Relaxed structures from a DFT study of these cases:
- the reaction Ga(OH)* + F* + H2O(g) → Ga(OH)2* + HF(g) at a top Ga atom (originally bonded to 3 F and 2 O) on fluorinated β-Ga2O3(010), with 11.6 F per nm²
- the reaction Ga(OH)2* + F* → Ga vacancy + GaF(OH)2(g) at a top Ga atom (originally bonded to 3 F and 2 O) on fluorinated β-Ga2O3(010), with 11.6 F per nm²
- the reaction Ga* + 3 F* → Ga vacancy + GaF3(g) at a top Ga atom (originally bonded to 3 F and 2 O) on fluorinated β-Ga2O3(010), with 11.6 F per nm²
- the reaction Ga* + 3 F* + 2 H2O(g) → Ga vacancy + GaF(OH)2(g) + 2 HF(g) at a top Ga atom (originally bonded to 3 F and 2 O) on fluorinated β-Ga2O3(010), with 11.6 F per nm²
- the vacancy left by removing a top Ga atom (originally bonded to 3 F and 2 O) and 3 F on fluorinated β-Ga2O3(010), with 11.6 F per nm²
- a top Ga atom (originally bonded to 3 F and 2 O) carrying 1 OH (the surface has 1 F fewer) on fluorinated β-Ga2O3(010), with 11.6 F per nm²
- a top Ga atom (originally bonded to 3 F and 2 O) carrying 2 OH (the surface has 2 F fewer) on fluorinated β-Ga2O3(010), with 11.6 F per nm²

They can include metastable forms and reference structures, such as a clean host or a free molecule. Learned potentials proposed many of the starting structures, and made any amorphous part.

A slab (30 F, 48 Ga, 2 H and 58 O atoms), relaxed in r2SCAN+rVV10 with the first 48 atoms held:
138
Lattice="11.595 0 0 -2.9132 11.8541 0 0 0 30" pbc="T T F"
F 0.421 1.846 6.002
F 6.207 1.847 6.006
F 2.45 10.017 6.001
F 8.243 10.016 6
F 1.438 5.93 6.186
F 7.235 5.929 6.186
F 4.337 5.929 6.371
F 10.134 5.93 6.371
Ga 0.072 5.023 7.224
Ga 5.868 5.022 7.224
Ga 2.802 6.839 7.224
Ga 8.6 6.838 7.224
F 1.545 0.019 7.572
F 7.342 0.02 7.572
Ga 1.18 1.976 7.566
Ga 6.975 1.976 7.567
O 1.456 3.825 7.609
F 4.438 3.794 7.647
O 7.253 3.825 7.608
F 10.237 3.793 7.646
O 1.418 8.035 7.608
O 7.216 8.034 7.609
F -1.565 8.067 7.646
F 4.232 8.066 7.645
Ga 1.692 9.885 7.566
Ga 7.489 9.884 7.566
F 1.327 11.842 7.574
F 7.126 11.844 7.573
O 0.003 5.939 8.832
O 2.871 5.923 8.832
O 5.801 5.938 8.832
O 8.669 5.922 8.832
O 2.711 2.022 8.922
O 8.508 2.022 8.923
Ga 2.882 4.02 8.894
Ga 8.68 4.019 8.893
Ga -0.009 7.841 8.893
Ga 5.79 7.84 8.894
O 0.161 9.838 8.921
O 5.959 9.839 8.92
Ga 4.268 1.071 9.055
Ga 10.066 1.071 9.054
O 0.104 1.823 9.086
O 5.9 1.823 9.087
O 2.77 10.037 9.085
O 8.567 10.038 9.085
Ga -1.396 10.79 9.053
Ga 4.402 10.79 9.053
Ga -0.033 4.849 10.322
Ga 5.764 4.851 10.324
Ga 2.906 7.011 10.322
Ga 8.704 7.008 10.324
O 4.16 3.97 10.375
O 9.955 3.973 10.374
O -1.286 7.888 10.374
O 4.513 7.889 10.372
O 1.54 3.848 10.47
O 7.337 3.851 10.472
O 1.333 8.009 10.466
O 7.133 8.014 10.472
O 4.264 0.062 10.589
O 10.063 0.062 10.59
Ga 1.342 1.856 10.561
Ga 7.138 1.858 10.563
Ga 1.529 10.003 10.556
Ga 7.332 10.005 10.565
O -1.393 11.797 10.589
O 4.407 11.799 10.589
Ga 2.991 4.073 11.893
Ga 8.784 4.079 11.892
O 0.063 5.868 11.865
O 5.866 5.876 11.866
O 2.812 5.984 11.862
O 8.605 5.994 11.872
Ga -0.114 7.78 11.891
Ga 5.683 7.788 11.889
O 2.791 2.085 11.985
O 8.586 2.089 11.985
O 0.081 9.771 11.978
O 5.88 9.776 11.986
Ga 4.363 1.082 12.135
Ga 10.159 1.087 12.131
O 0.171 1.964 12.078
O 5.966 1.966 12.078
O 2.707 9.892 12.065
O 8.498 9.897 12.088
Ga -1.49 10.775 12.133
Ga 4.308 10.78 12.134
O 4.231 4.113 13.378
O 10.021 4.116 13.368
Ga 0.062 4.857 13.399
Ga 5.858 4.876 13.405
Ga 2.817 6.993 13.396
Ga 8.612 7.006 13.406
O 4.451 7.738 13.364
O -1.352 7.759 13.375
O 1.621 3.909 13.533
O 7.408 3.915 13.54
O 1.255 7.934 13.513
Ga 1.436 9.937 13.541
O 1.449 0.003 13.625
O 7.244 0.013 13.626
O 10.116 0.001 13.621
Ga 1.449 1.906 13.558
Ga 7.236 1.916 13.563
O 7.058 7.963 13.551
Ga 7.218 9.958 13.568
O 1.402 11.838 13.612
O 2.88 2.096 14.847
F 5.691 2.093 14.812
O 8.668 2.113 14.843
F -0.105 2.153 14.796
F 2.986 9.663 14.764
F 8.792 9.743 14.839
O 0.038 9.756 14.848
O 5.779 9.769 14.847
Ga 3.143 3.947 14.884
Ga 8.942 3.959 14.884
F 0.089 5.943 14.878
F 2.793 5.916 14.88
F 8.583 5.919 14.885
F 5.879 5.955 14.891
Ga -0.255 7.908 14.879
Ga 5.514 7.921 14.886
Ga 10.047 0.915 15.234
Ga -1.364 10.945 15.24
Ga 4.387 10.967 15.244
Ga 4.249 0.849 15.252
F 11.528 0.044 16.105
O 2.84 11.788 16.178
F 8.693 0.013 16.276
O 2.8 0.005 16.38
F 3.794 4.073 16.5
F 9.693 4.09 16.455
F -0.969 7.781 16.468
F 4.756 7.789 16.455
H 2.368 0.751 16.819
H 2.487 11.176 16.837

A slab (30 F, 48 Ga, 2 H and 58 O atoms), relaxed in r2SCAN+rVV10 with the first 48 atoms held:
138
Lattice="11.595 0 0 -2.9132 11.8541 0 0 0 30" pbc="T T F"
F 0.421 1.846 6.002
F 6.207 1.847 6.006
F 2.45 10.017 6.001
F 8.243 10.016 6
F 1.438 5.93 6.186
F 7.235 5.929 6.186
F 4.337 5.929 6.371
F 10.134 5.93 6.371
Ga 0.072 5.023 7.224
Ga 5.868 5.022 7.224
Ga 2.802 6.839 7.224
Ga 8.6 6.838 7.224
F 1.545 0.019 7.572
F 7.342 0.02 7.572
Ga 1.18 1.976 7.566
Ga 6.975 1.976 7.567
O 1.456 3.825 7.609
F 4.438 3.794 7.647
O 7.253 3.825 7.608
F 10.237 3.793 7.646
O 1.418 8.035 7.608
O 7.216 8.034 7.609
F -1.565 8.067 7.646
F 4.232 8.066 7.645
Ga 1.692 9.885 7.566
Ga 7.489 9.884 7.566
F 1.327 11.842 7.574
F 7.126 11.844 7.573
O 0.003 5.939 8.832
O 2.871 5.923 8.832
O 5.801 5.938 8.832
O 8.669 5.922 8.832
O 2.711 2.022 8.922
O 8.508 2.022 8.923
Ga 2.882 4.02 8.894
Ga 8.68 4.019 8.893
Ga -0.009 7.841 8.893
Ga 5.79 7.84 8.894
O 0.161 9.838 8.921
O 5.959 9.839 8.92
Ga 4.268 1.071 9.055
Ga 10.066 1.071 9.054
O 0.104 1.823 9.086
O 5.9 1.823 9.087
O 2.77 10.037 9.085
O 8.567 10.038 9.085
Ga -1.396 10.79 9.053
Ga 4.402 10.79 9.053
Ga -0.041 4.849 10.318
Ga 5.762 4.851 10.325
Ga 2.913 7.014 10.321
Ga 8.712 7.006 10.324
O 4.157 3.97 10.378
O 9.95 3.965 10.374
O -1.284 7.897 10.374
O 4.521 7.888 10.378
O 7.326 3.837 10.479
O 1.536 3.855 10.462
O 1.341 8.016 10.468
O 7.138 8.007 10.47
O 4.261 0.061 10.584
O 10.061 0.055 10.584
Ga 7.133 1.848 10.583
Ga 1.341 1.861 10.55
Ga 1.538 10.003 10.563
Ga 7.335 9.999 10.565
O -1.391 11.803 10.585
O 4.403 11.792 10.599
O 0.054 5.888 11.847
Ga 2.976 4.087 11.889
Ga 8.773 4.054 11.892
O 5.858 5.86 11.875
O 2.82 5.999 11.867
O 8.606 5.972 11.859
Ga -0.107 7.801 11.89
Ga 5.701 7.781 11.894
O 2.779 2.094 11.975
O 8.576 2.075 11.996
O 0.094 9.784 11.986
O 5.9 9.771 11.993
Ga 4.346 1.082 12.116
Ga 10.144 1.073 12.125
O 5.965 1.939 12.126
O 0.148 1.974 12.056
O 2.71 9.914 12.076
O 8.521 9.892 12.074
Ga -1.477 10.785 12.131
Ga 4.327 10.774 12.155
O 4.217 4.076 13.382
O 10.009 4.116 13.368
Ga 5.847 4.84 13.403
Ga 0.034 4.895 13.384
Ga 2.823 7.025 13.393
Ga 8.625 6.976 13.393
O -1.345 7.744 13.373
O 4.464 7.752 13.37
Ga 1.398 1.941 13.519
O 1.596 3.956 13.485
O 7.077 7.933 13.522
O 1.258 7.952 13.521
O 1.491 0.035 13.607
O 4.328 0.032 13.629
Ga 7.211 1.862 13.629
O 7.394 3.881 13.56
Ga 7.276 9.941 13.569
Ga 1.464 9.969 13.572
O 7.261 11.852 13.62
O 4.407 11.818 13.67
F -0.129 2.201 14.791
F 2.985 9.732 14.766
O 0.031 9.76 14.847
F 8.833 9.755 14.804
O 8.669 2.09 14.874
O 2.728 2.163 14.851
Ga 8.934 3.941 14.883
Ga 3.085 3.998 14.873
F 0.079 5.946 14.884
F 2.78 5.938 14.879
F 5.888 5.926 14.886
F 8.584 5.91 14.882
Ga -0.256 7.913 14.879
Ga 5.554 7.875 14.882
O 5.886 9.709 14.874
O 5.733 2 15.082
Ga 10.117 0.93 15.222
Ga 4.127 1.025 15.183
Ga -1.318 11.005 15.235
Ga 4.55 10.894 15.301
H 6.189 2 15.937
F 0.136 0.072 16.072
O 3.053 0.009 16.349
F 6.065 11.815 16.304
F 3.875 4.073 16.432
F 4.751 7.766 16.428
F 3.381 11.609 16.443
F 9.647 4.094 16.469
F -0.922 7.798 16.488
H 0.623 11.124 16.748

A slab (30 F, 48 Ga, 2 H and 58 O atoms), relaxed in r2SCAN+rVV10 with the first 48 atoms held:
138
Lattice="11.595 0 0 -2.9132 11.8541 0 0 0 30" pbc="T T F"
F 0.421 1.846 6.002
F 6.207 1.847 6.006
F 2.45 10.017 6.001
F 8.243 10.016 6
F 1.438 5.93 6.186
F 7.235 5.929 6.186
F 4.337 5.929 6.371
F 10.134 5.93 6.371
Ga 0.072 5.023 7.224
Ga 5.868 5.022 7.224
Ga 2.802 6.839 7.224
Ga 8.6 6.838 7.224
F 1.545 0.019 7.572
F 7.342 0.02 7.572
Ga 1.18 1.976 7.566
Ga 6.975 1.976 7.567
O 1.456 3.825 7.609
F 4.438 3.794 7.647
O 7.253 3.825 7.608
F 10.237 3.793 7.646
O 1.418 8.035 7.608
O 7.216 8.034 7.609
F -1.565 8.067 7.646
F 4.232 8.066 7.645
Ga 1.692 9.885 7.566
Ga 7.489 9.884 7.566
F 1.327 11.842 7.574
F 7.126 11.844 7.573
O 0.003 5.939 8.832
O 2.871 5.923 8.832
O 5.801 5.938 8.832
O 8.669 5.922 8.832
O 2.711 2.022 8.922
O 8.508 2.022 8.923
Ga 2.882 4.02 8.894
Ga 8.68 4.019 8.893
Ga -0.009 7.841 8.893
Ga 5.79 7.84 8.894
O 0.161 9.838 8.921
O 5.959 9.839 8.92
Ga 4.268 1.071 9.055
Ga 10.066 1.071 9.054
O 0.104 1.823 9.086
O 5.9 1.823 9.087
O 2.77 10.037 9.085
O 8.567 10.038 9.085
Ga -1.396 10.79 9.053
Ga 4.402 10.79 9.053
Ga -0.041 4.847 10.316
Ga 5.763 4.846 10.317
Ga 2.911 7.015 10.322
Ga 8.708 7.005 10.326
O 4.157 3.967 10.369
O 9.952 3.965 10.372
O -1.286 7.895 10.375
O 4.518 7.892 10.375
O 7.327 3.837 10.48
O 1.535 3.851 10.461
O 1.339 8.016 10.468
O 7.137 8.011 10.471
O 4.259 0.063 10.587
O 10.062 0.056 10.586
Ga 7.134 1.846 10.587
Ga 1.341 1.855 10.553
Ga 1.538 10.005 10.563
Ga 7.335 10.001 10.566
O -1.391 11.799 10.588
O 4.406 11.791 10.6
O 0.058 5.885 11.844
Ga 2.973 4.083 11.873
Ga 8.777 4.05 11.892
O 5.865 5.87 11.857
O 2.818 5.997 11.868
O 8.604 5.969 11.861
Ga -0.107 7.797 11.889
Ga 5.696 7.788 11.89
O 2.78 2.088 11.983
O 8.578 2.079 11.996
O 0.094 9.778 11.99
O 5.894 9.773 11.998
Ga 4.353 1.081 12.125
Ga 10.141 1.075 12.128
O 5.973 1.932 12.125
O 0.149 1.971 12.059
O 2.709 9.914 12.074
O 8.519 9.892 12.077
Ga -1.477 10.782 12.135
Ga 4.322 10.784 12.163
O 4.231 4.078 13.339
O 10.014 4.122 13.363
Ga 0.041 4.892 13.381
Ga 5.856 4.855 13.38
Ga 2.824 7.006 13.406
Ga 8.624 6.976 13.394
O -1.342 7.736 13.375
O 4.466 7.728 13.374
Ga 1.394 1.939 13.526
O 1.604 3.952 13.479
O 1.262 7.936 13.527
O 7.077 7.937 13.524
O 1.492 0.032 13.613
O 4.327 0.023 13.637
O 7.39 3.882 13.575
Ga 7.266 9.942 13.57
Ga 1.466 9.959 13.573
O 7.256 11.848 13.621
Ga 7.199 1.871 13.657
O 4.389 11.826 13.682
F 2.992 9.692 14.737
F -0.129 2.195 14.791
Ga 3.125 3.977 14.836
F 8.828 9.747 14.809
O 0.029 9.752 14.846
O 8.687 2.097 14.861
O 2.713 2.164 14.882
Ga 8.951 3.943 14.885
F 0.094 5.937 14.885
F 2.803 5.895 14.901
F 5.903 5.927 14.872
F 8.592 5.912 14.885
Ga -0.254 7.905 14.88
Ga 5.557 7.877 14.882
O 5.872 9.712 14.874
O 5.695 1.991 15.044
Ga 10.109 0.923 15.225
Ga 4.118 1.001 15.195
Ga -1.328 10.993 15.236
Ga 4.529 10.896 15.312
H 5.706 2.719 15.687
F 0.117 0.062 16.072
F 4.204 3.98 16.248
F 6.034 11.82 16.303
F 4.761 7.738 16.43
F 3.304 11.535 16.43
O 0.118 11.85 16.358
F 9.684 4.104 16.46
F -0.91 7.784 16.493
H 0.604 11.113 16.757

A slab (30 F, 48 Ga, 2 H and 58 O atoms), relaxed in r2SCAN+rVV10 with the first 48 atoms held:
138
Lattice="11.595 0 0 -2.9132 11.8541 0 0 0 30" pbc="T T F"
F 0.421 1.846 6.002
F 6.207 1.847 6.006
F 2.45 10.017 6.001
F 8.243 10.016 6
F 1.438 5.93 6.186
F 7.235 5.929 6.186
F 4.337 5.929 6.371
F 10.134 5.93 6.371
Ga 0.072 5.023 7.224
Ga 5.868 5.022 7.224
Ga 2.802 6.839 7.224
Ga 8.6 6.838 7.224
F 1.545 0.019 7.572
F 7.342 0.02 7.572
Ga 1.18 1.976 7.566
Ga 6.975 1.976 7.567
O 1.456 3.825 7.609
F 4.438 3.794 7.647
O 7.253 3.825 7.608
F 10.237 3.793 7.646
O 1.418 8.035 7.608
O 7.216 8.034 7.609
F -1.565 8.067 7.646
F 4.232 8.066 7.645
Ga 1.692 9.885 7.566
Ga 7.489 9.884 7.566
F 1.327 11.842 7.574
F 7.126 11.844 7.573
O 0.003 5.939 8.832
O 2.871 5.923 8.832
O 5.801 5.938 8.832
O 8.669 5.922 8.832
O 2.711 2.022 8.922
O 8.508 2.022 8.923
Ga 2.882 4.02 8.894
Ga 8.68 4.019 8.893
Ga -0.009 7.841 8.893
Ga 5.79 7.84 8.894
O 0.161 9.838 8.921
O 5.959 9.839 8.92
Ga 4.268 1.071 9.055
Ga 10.066 1.071 9.054
O 0.104 1.823 9.086
O 5.9 1.823 9.087
O 2.77 10.037 9.085
O 8.567 10.038 9.085
Ga -1.396 10.79 9.053
Ga 4.402 10.79 9.053
Ga -0.041 4.85 10.319
Ga 5.761 4.85 10.324
Ga 2.913 7.015 10.319
Ga 8.711 7.004 10.326
O 4.156 3.97 10.381
O 9.95 3.965 10.374
O -1.285 7.896 10.372
O 4.522 7.889 10.378
Ga 1.34 1.862 10.55
O 7.324 3.835 10.48
O 1.536 3.856 10.463
O 1.342 8.016 10.467
O 7.139 8.005 10.469
O 4.261 0.061 10.584
O 10.061 0.055 10.584
Ga 7.131 1.848 10.585
Ga 1.537 10.003 10.564
Ga 7.336 9.999 10.564
O -1.391 11.805 10.584
O 4.403 11.792 10.599
O 0.053 5.891 11.846
Ga 2.975 4.089 11.893
Ga 8.774 4.051 11.893
O 5.857 5.86 11.874
O 2.823 6.002 11.867
O 8.605 5.969 11.861
Ga -0.109 7.804 11.888
Ga 5.704 7.781 11.893
O 2.778 2.096 11.976
O 8.574 2.075 11.996
O 0.094 9.783 11.979
O 5.903 9.772 11.992
Ga 4.342 1.08 12.117
Ga 10.142 1.075 12.124
O 5.961 1.935 12.131
O 0.145 1.979 12.054
O 2.711 9.915 12.078
O 8.523 9.89 12.072
Ga -1.475 10.787 12.129
Ga 4.329 10.774 12.156
O 4.216 4.081 13.393
O 10.006 4.117 13.371
Ga 5.848 4.842 13.402
Ga 0.028 4.904 13.387
Ga 2.827 7.034 13.387
Ga 8.63 6.973 13.397
O -1.343 7.745 13.371
O 4.469 7.756 13.37
Ga 1.394 1.941 13.515
O 1.591 3.965 13.482
O 7.08 7.928 13.52
O 1.261 7.957 13.521
O 1.482 0.034 13.605
O 4.313 0.023 13.629
Ga 7.201 1.859 13.637
O 7.387 3.873 13.565
Ga 7.277 9.941 13.563
Ga 1.471 9.963 13.578
O 7.264 11.853 13.618
O 4.412 11.816 13.671
F -0.125 2.203 14.796
O 2.732 2.182 14.836
F 2.996 9.747 14.772
O 0.035 9.771 14.835
F 8.825 9.752 14.808
O 8.664 2.084 14.877
Ga 8.929 3.935 14.886
Ga 3.07 4.02 14.873
F 5.882 5.921 14.89
F 8.576 5.901 14.883
F 0.087 5.957 14.885
F 2.788 5.956 14.879
Ga -0.259 7.928 14.881
Ga 5.563 7.873 14.881
O 5.897 9.706 14.871
O 5.726 1.962 15.118
Ga 10.12 0.931 15.22
Ga 4.103 1.007 15.171
Ga -1.325 10.981 15.23
Ga 4.566 10.888 15.304
H 6.217 1.774 15.935
F 0.138 0.077 16.083
O 2.957 0.033 16.347
F 6.099 11.805 16.31
F 4.771 7.765 16.433
F 3.744 4.074 16.487
F 9.67 4.085 16.46
F -1.004 7.798 16.452
F 3.454 11.642 16.465
H 2.548 0.682 16.938

A molecule (1 F, 1 Ga, 2 H and 2 O atoms), relaxed in r2SCAN+rVV10:
6
pbc="F F F"
Ga 0.035 -0.013 -0.067
F 0.828 -0.303 -1.596
O -1.717 -0.043 0.005
H -2.108 -0.229 -0.854
O 1.011 0.303 1.356
H 1.951 0.286 1.156

A molecule (1 F, 1 Ga, 2 H and 2 O atoms), relaxed in r2SCAN+rVV10:
6
pbc="F F F"
Ga -0.215 0.224 0.429
F -0.916 0.955 1.828
O -0.359 -1.53 0.352
H 0.03 -1.919 -0.435
O 0.534 1.347 -0.703
H 0.927 0.923 -1.471
